Relaxed surfaces of VZr2Al3 (P4/mmm)

Miller indices refer to the conventional cell with roughly a = 3.0 Å, c = 11.5 Å. A slab's termination, or an adsorbate's site, needn't be the most stable one. Unless it was free, the lattice is the bulk crystal's, which may come from another functional.

A (110) slab (36 Al, 12 V and 24 Zr atoms), relaxed in r2SCAN:
72
Lattice="4.2741 0 0 0 23.3105 0 0 0 25.6852" pbc="T T F"
Zr 0 3.76 7.446
Zr 0 7.895 7.446
Zr 0 15.415 7.446
Zr 0 19.551 7.446
Al 2.137 1.73 7.593
Al 2.137 5.828 7.555
Al 2.137 9.925 7.593
Al 2.137 13.386 7.593
Al 2.137 17.483 7.555
Al 2.137 21.58 7.593
V 0 0 7.745
V 0 11.655 7.745
V 2.137 0 9.632
Al 0 1.799 9.605
Al 0 5.828 9.56
Al 0 9.856 9.605
V 2.137 11.655 9.632
Al 0 13.454 9.605
Al 0 17.483 9.56
Al 0 21.512 9.605
Zr 2.137 3.779 9.661
Zr 2.137 7.876 9.661
Zr 2.137 15.435 9.661
Zr 2.137 19.531 9.661
V 0 0 11.558
V 0 11.655 11.558
Al 2.137 1.615 11.825
Zr 0 3.739 11.793
Al 2.137 5.828 11.793
Zr 0 7.916 11.793
Al 2.137 10.04 11.825
Al 2.137 13.27 11.825
Zr 0 15.394 11.793
Al 2.137 17.483 11.793
Zr 0 19.572 11.793
Al 2.137 21.696 11.825
Al 0 1.615 13.861
Zr 2.137 3.739 13.892
Al 0 5.828 13.893
Zr 2.137 7.916 13.892
Al 0 10.04 13.861
Al 0 13.27 13.861
Zr 2.137 15.394 13.892
Al 0 17.483 13.893
Zr 2.137 19.572 13.892
Al 0 21.696 13.861
V 2.137 0 14.127
V 2.137 11.655 14.127
Zr 0 3.779 16.024
Zr 0 7.876 16.024
Zr 0 15.435 16.024
Zr 0 19.531 16.024
V 0 0 16.053
Al 2.137 1.799 16.08
Al 2.137 5.828 16.125
Al 2.137 9.856 16.08
V 0 11.655 16.053
Al 2.137 13.454 16.08
Al 2.137 17.483 16.125
Al 2.137 21.512 16.08
V 2.137 0 17.94
V 2.137 11.655 17.94
Al 0 1.73 18.092
Al 0 5.828 18.13
Al 0 9.925 18.092
Al 0 13.386 18.092
Al 0 17.483 18.13
Al 0 21.58 18.092
Zr 2.137 3.76 18.239
Zr 2.137 7.895 18.239
Zr 2.137 15.415 18.239
Zr 2.137 19.551 18.239

A (103) slab (30 Al, 10 V and 20 Zr atoms), relaxed in r2SCAN:
60
Lattice="6.0445 0 0 0 14.7665 0 0 0 24.9018" pbc="T T F"
Al 1.511 8.675 7.492
Al 4.533 8.675 7.492
Al 1.511 13.35 7.522
Al 4.533 13.35 7.522
Zr 0 1.201 7.642
Zr 3.022 1.201 7.642
V 0 11.041 7.687
V 3.022 11.041 7.687
Zr 0 6.269 7.815
Zr 3.022 6.269 7.815
Al 1.511 3.708 7.882
Al 4.533 3.708 7.882
V 0 9.424 9.658
V 3.022 9.424 9.658
Al 1.511 11.634 9.833
Al 4.533 11.634 9.833
Zr 0 14.159 9.991
Zr 3.022 14.159 9.991
Al 1.511 1.991 10.073
Al 4.533 1.991 10.073
Al 1.511 7.228 10.144
Al 4.533 7.228 10.144
Zr 0 4.595 10.369
Zr 3.022 4.595 10.369
Al 1.511 9.585 11.935
Al 4.533 9.585 11.935
Zr 0 12.159 12.304
Zr 3.022 12.159 12.304
V 0 7.344 12.451
V 3.022 7.344 12.451
Al 1.511 14.727 12.451
Al 4.533 14.727 12.451
Zr 0 2.529 12.597
Zr 3.022 2.529 12.597
Al 1.511 5.102 12.967
Al 4.533 5.102 12.967
Zr 0 10.093 14.533
Zr 3.022 10.093 14.533
Al 1.511 7.46 14.758
Al 4.533 7.46 14.758
Al 1.511 12.697 14.829
Al 4.533 12.697 14.829
Zr 0 0.528 14.911
Zr 3.022 0.528 14.911
Al 1.511 3.054 15.069
Al 4.533 3.054 15.069
V 0 5.263 15.244
V 3.022 5.263 15.244
Al 1.511 10.98 17.02
Al 4.533 10.98 17.02
Zr 0 8.418 17.087
Zr 3.022 8.418 17.087
V 0 3.646 17.215
V 3.022 3.646 17.215
Zr 0 13.487 17.26
Zr 3.022 13.487 17.26
Al 1.511 1.337 17.38
Al 4.533 1.337 17.38
Al 1.511 6.012 17.41
Al 4.533 6.012 17.41

A (102) slab (30 Al, 10 V and 20 Zr atoms), relaxed in r2SCAN with the first 22 atoms held:
60
Lattice="6.0445 0 0 3.0222 13.1294 0 0 0 27.8324" pbc="T T F"
Al 4.533 8.332 11.702
Al 7.556 8.332 11.702
V 3.022 6.173 12.284
V 6.044 6.173 12.284
Al 1.511 4.013 12.866
Al 4.533 4.013 12.866
Zr 3.022 1.472 13.25
Zr 6.044 1.472 13.25
Al 4.533 12.042 13.625
Al 7.556 12.042 13.625
Zr 3.022 9.482 14
Zr 6.044 9.482 14
Al 4.533 6.941 14.384
Al 7.556 6.941 14.384
V 3.022 4.781 14.967
V 6.044 4.781 14.967
Al 1.511 2.621 15.549
Al 4.533 2.621 15.549
Zr 3.022 0.08 15.933
Zr 6.044 0.08 15.933
Al 4.533 10.65 16.308
Al 7.556 10.65 16.308
Al 4.533 6.668 7.657
Al 7.556 6.668 7.657
Zr 3.022 4.295 7.908
Zr 6.044 4.295 7.908
Al 1.511 1.635 8.263
Al 4.533 1.635 8.263
Zr 3.022 12.285 8.667
Zr 6.044 12.285 8.667
Al 4.533 9.675 8.972
Al 7.556 9.675 8.972
V 3.022 7.529 9.646
V 6.044 7.529 9.646
Al 1.511 5.346 10.182
Al 4.533 5.346 10.182
Zr 3.022 2.833 10.574
Zr 6.044 2.833 10.574
Al 1.511 0.28 10.93
Al 4.533 0.28 10.93
Zr 3.022 10.848 11.304
Zr 6.044 10.848 11.304
Zr 3.022 8.101 16.649
Zr 6.044 8.101 16.649
Al 1.511 5.569 17.117
Al 4.533 5.569 17.117
V 3.022 3.402 17.771
V 6.044 3.402 17.771
Al 1.511 1.203 18.076
Al 4.533 1.203 18.076
Zr 3.022 11.85 18.626
Zr 6.044 11.85 18.626
Al 4.533 9.377 18.907
Al 7.556 9.377 18.907
Zr 3.022 6.816 19.343
Zr 6.044 6.816 19.343
Al 1.511 4.44 19.839
Al 4.533 4.44 19.839
V 3.022 2.143 20.005
V 6.044 2.143 20.005

A (111) slab (36 Al, 12 V and 24 Zr atoms, net moment 1.6 μB), relaxed in r2SCAN:
72
Lattice="8.5481 0 0 -2.137 11.8496 0 0 0 27.612" pbc="T T F"
V 0.007 11.291 7.861
Al 0.11 1.249 7.966
Al 4.17 1.247 7.961
Zr 6.426 3.35 8.143
Zr 2.135 3.381 8.135
Al 0.001 5.379 8.624
Al 4.284 5.348 8.651
Zr 2.203 7.403 8.866
Zr 6.354 7.424 8.866
Al 4.274 9.516 9.334
Al 0.014 9.183 9.357
V -1.958 11.015 9.617
V 1.969 11.029 9.639
Al 6.423 0.775 9.73
Al 2.133 1.046 9.911
Zr -0.056 2.923 10.286
Zr 4.343 2.894 10.277
Al 2.163 4.99 10.577
Al 6.397 5.001 10.596
Zr 4.281 7.073 11.048
Zr 0.002 6.983 11.067
Al 2.125 9.029 11.396
Al 6.429 9.045 11.395
V 0.011 10.742 11.545
V 4.267 10.735 11.709
Al 0.027 0.473 11.992
Al 4.25 0.487 12.016
Zr 6.414 2.469 12.386
Zr 2.139 2.568 12.385
Al 4.302 4.583 12.732
Al -0.024 4.576 12.785
Zr 2.152 6.621 13.144
Zr 6.4 6.649 13.152
Al 0.006 8.726 13.444
Al 4.27 8.707 13.564
V 2.137 10.308 13.806
V 6.411 10.308 13.806
Al 2.141 0.06 14.048
Al 6.406 0.04 14.168
Zr 0.011 2.117 14.46
Zr 4.259 2.145 14.468
Al 6.435 4.19 14.827
Al 2.11 4.183 14.88
Zr 4.273 6.199 15.227
Zr -0.003 6.297 15.226
Al 2.162 8.28 15.596
Al 6.384 8.293 15.62
V 0.007 9.881 15.903
V 4.263 9.874 16.067
Al 2.149 11.587 16.216
Al 6.393 11.571 16.217
Zr 6.409 1.783 16.545
Zr 2.13 1.693 16.564
Al 0.014 3.765 17.016
Al 4.248 3.776 17.035
Zr 6.467 5.844 17.326
Zr 2.068 5.872 17.335
Al 4.278 7.721 17.701
Al -0.012 7.991 17.881
V 2.305 9.587 17.973
V 6.232 9.601 17.995
Al 0.001 11.1 18.278
Al 4.26 11.433 18.255
Zr 0.057 1.342 18.746
Zr 4.208 1.363 18.746
Al 2.127 3.419 18.961
Al 6.41 3.387 18.988
Zr -0.015 5.416 19.469
Zr 4.276 5.385 19.477
Al 6.301 7.518 19.646
Al 2.241 7.519 19.651
V 4.267 9.325 19.751
